Relaxed structures from a DFT study of one Cr atom on free-standing graphene with a trivacancy

They can include metastable forms and reference structures, such as a clean host or a free molecule. Learned potentials proposed many of the starting structures, and made any amorphous part.

A slab (C69Cr), relaxed in r2SCAN+rVV10:
70
Lattice="14.7285 0 0 -7.3642 12.7552 0 0 0 14" pbc="T T F"
C 2.401 0.128 6.976
C 4.877 0.145 6.992
C 7.353 0.145 6.998
C 9.831 0.147 7.002
C 12.31 0.134 7.018
C -0.016 1.546 6.997
C 2.414 1.532 6.989
C 12.286 1.538 7.008
C 4.885 1.556 6.991
C 7.352 1.564 6.999
C 9.819 1.558 7.005
C -1.213 2.272 7.004
C 1.185 2.267 6.993
C 3.654 2.252 6.992
C 6.122 2.268 6.995
C 8.582 2.269 7.003
C 11.048 2.256 7.005
C -1.232 3.69 7.004
C 1.207 3.687 6.995
C 3.661 3.679 6.992
C 6.123 3.684 6.995
C 8.581 3.685 7.003
C 11.042 3.682 7.006
C -2.464 4.398 7.006
C -0.012 4.401 7
C 2.438 4.395 6.993
C 4.89 4.391 6.992
C 7.352 4.394 7
C 9.814 4.393 7.006
C -2.466 5.814 7.008
C -0.011 5.821 7
C 2.443 5.812 6.992
C 4.895 5.812 6.99
C 7.352 5.816 6.999
C 9.809 5.814 7.009
C -3.694 6.523 7.01
C -1.237 6.527 7.005
C 1.215 6.527 6.995
C 3.67 6.521 6.989
C 6.126 6.525 6.992
C 8.579 6.526 7.007
C -3.693 7.943 7.012
C -1.237 7.944 7.005
C 1.216 7.944 6.993
C 3.67 7.942 6.985
C 6.126 7.95 6.988
C 8.58 7.95 7.011
C 4.896 8.65 6.982
C -4.919 8.651 7.016
C -2.466 8.652 7.01
C -0.011 8.653 6.998
C 2.445 8.652 6.987
C 7.354 8.656 6.999
C -4.914 10.076 7.024
C -2.468 10.071 7.007
C -0.01 10.074 6.998
C 2.448 10.072 6.988
C 4.892 10.074 6.974
C 7.355 10.111 7
C -6.115 10.771 7.036
C -3.686 10.773 7.01
C -1.237 10.78 6.999
C 1.216 10.781 6.995
C 3.666 10.776 6.985
C 6.096 10.764 6.964
C -3.74 12.195 6.99
C -1.247 12.194 6.997
C 1.226 12.195 6.998
C 3.721 12.199 7.002
Cr 7.34 12.267 6.99
